Relaxed crystal structures

TlCrSe2 (P-3m1), relaxed in r2SCAN+rVV10:
{"group": "P-3m1", "cell": {"a": 3.754, "c": 7.628}, "sites": [["Cr", "1a", 0, 0, 0], ["Tl", "1b", 0, 0, 0.5], ["Se", "2d", "1/3", "2/3", 0.178]]}

Cr2Se2IBr (Ama2), relaxed in r2SCAN+rVV10:
{"group": "Ama2", "cell": {"a": 5.081, "b": 10.84, "c": 10.707}, "sites": [["Cr", "4b", 0.25, 0.1259, 0.1245], ["Cr", "4b", 0.25, 0.8777, 0.8747], ["Se", "4b", 0.25, 0.8932, 0.1094], ["Se", "4b", 0.25, 0.1102, 0.8883], ["I", "4b", 0.25, 0.1288, 0.3781], ["Br", "4b", 0.25, 0.3609, 0.1388]]}

Cr2Se2IBr (Pmmm), relaxed in r2SCAN+rVV10:
{"group": "Pmmm", "cell": {"a": 7.743, "b": 7.524, "c": 5.07}, "sites": [["Cr", "2i", 0.2438, 0, 0], ["Cr", "2n", 0, 0.2538, 0.5], ["Se", "2m", 0, 0.2232, 0], ["Se", "2j", 0.2138, 0, 0.5], ["I", "2o", 0.5, 0.2468, 0], ["Br", "2l", 0.2228, 0.5, 0.5]]}

CrSeCl (Pmmn), relaxed in r2SCAN:
{"group": "Pmmn", "origin": 2, "cell": {"a": 3.531, "b": 5.059, "c": 7.586}, "sites": [["Cr", "2a", 0.25, 0.25, 0.143], ["Se", "2b", 0.25, 0.75, 0.0908], ["Cl", "2b", 0.25, 0.75, 0.6463]]}

CrSeBr (Pmmn), relaxed in r2SCAN:
{"group": "Pmmn", "origin": 2, "cell": {"a": 3.627, "b": 5.044, "c": 8.242}, "sites": [["Cr", "2a", 0.25, 0.25, 0.1307], ["Se", "2b", 0.25, 0.75, 0.0803], ["Br", "2b", 0.25, 0.75, 0.6563]]}
